Relaxed point defects in Ag2GeTe3 (Imm2)

Each is one defect in a periodic cell, named by the atoms that it adds and removes. Nearby atoms may have rearranged, and its site needn't be the most stable one. Unless it was free, the lattice is the bulk crystal's, which may come from another functional.

One Ag vacancy (Ag15Ge8Te24), relaxed in r2SCAN+rVV10:
47
Lattice="8.8828 0 -6.3287 0 0 -12.6574 0 13.1413 -25.3147" pbc="T T T"
Te 4.464 10.958 -36.41
Ag 2.24 11.02 -34.805
Ag 6.661 10.999 -34.769
Te 6.688 8.733 -33.201
Ag 4.451 8.633 -31.611
Te 0 10.983 -30.057
Te 4.418 10.958 -30.081
Ag 6.643 11.02 -28.476
Ag 2.222 10.999 -28.44
Ge 6.697 6.548 -28.329
Te 2.195 8.733 -26.873
Te 6.643 8.72 -26.925
Ag 4.432 8.633 -25.282
Ag 0 8.568 -25.187
Te 0 10.958 -23.731
Te 0 6.297 -23.608
Te 4.444 6.466 -23.545
Ge 2.186 6.548 -22
Ge 6.676 6.539 -21.918
Te 2.24 8.72 -20.596
Te 2.248 4.404 -20.549
Te 6.963 4.51 -20.365
Ag 4.563 4.322 -19.095
Ag 0 4.398 -18.963
Ag 0 8.734 -19.018
Te 4.437 2.163 -17.344
Te 4.439 6.466 -17.217
Te 0 6.591 -17.224
Ag 6.807 2.198 -15.906
Ag 2.232 2.329 -15.682
Ge 2.207 6.539 -15.589
Te 6.635 4.404 -14.22
Te 2.238 0.028 -14.052
Te 6.688 0.054 -14.077
Te 1.919 4.51 -14.037
Ag 4.32 4.322 -12.766
Ge 0 0.012 -12.455
Ge 4.461 0.014 -12.459
Te 0 2.329 -11.353
Te 4.446 2.163 -11.015
Ag 2.075 2.198 -9.577
Ag 6.651 2.329 -9.353
Te 6.645 0.028 -7.723
Te 2.195 0.054 -7.748
Ge 0 0.025 -6.121
Ge 4.422 0.014 -6.131
Te 0 2.165 -4.669

One Te vacancy (Ag16Ge8Te23), relaxed in r2SCAN+rVV10:
47
Lattice="8.8828 0 -6.3287 0 0 -12.6574 0 13.1413 -25.3147" pbc="T T T"
Te 4.448 11.038 -36.363
Ag 6.709 11.116 -34.791
Ag 2.231 11.03 -34.694
Te 6.677 8.776 -33.262
Ag 4.502 8.754 -31.581
Te 0.001 10.986 -30.137
Te 4.437 11.038 -30.034
Ag 2.176 11.116 -28.462
Ag 6.654 11.03 -28.365
Ge 6.635 6.46 -28.319
Te 6.592 8.642 -26.905
Te 2.208 8.776 -26.933
Ag 4.383 8.754 -25.253
Ag 0.001 8.877 -25.291
Te 0.001 11.117 -23.65
Te 4.491 6.509 -23.614
Te 0.001 6.664 -23.537
Ge 2.25 6.46 -21.99
Ge 6.663 6.572 -21.984
Te 2.122 4.144 -20.821
Te 6.566 4.411 -20.565
Te 2.293 8.642 -20.577
Ag 0.001 8.718 -19.087
Ag 4.234 4.259 -19.008
Ag 0.001 4.374 -19.01
Te 4.736 2.114 -17.298
Te 4.394 6.509 -17.286
Te 0.001 6.566 -17.274
Ag 7.47 2.007 -16.476
Ag 2.355 2.091 -15.837
Ge 2.222 6.572 -15.655
Te 6.763 4.144 -14.492
Te 2.319 4.411 -14.236
Te 6.684 0.172 -14.09
Te 2.068 0.063 -13.909
Ag 0.001 4.882 -12.912
Ag 4.651 4.259 -12.679
Ge 4.373 0.046 -12.509
Ge 0.001 0.423 -11.933
Te 4.149 2.114 -10.969
Ag 1.415 2.007 -10.148
Ag 6.53 2.091 -9.508
Te 2.201 0.172 -7.761
Te 6.817 0.063 -7.581
Ge 0.001 0.047 -6.167
Ge 4.512 0.046 -6.18
Te 0.001 2.152 -4.663
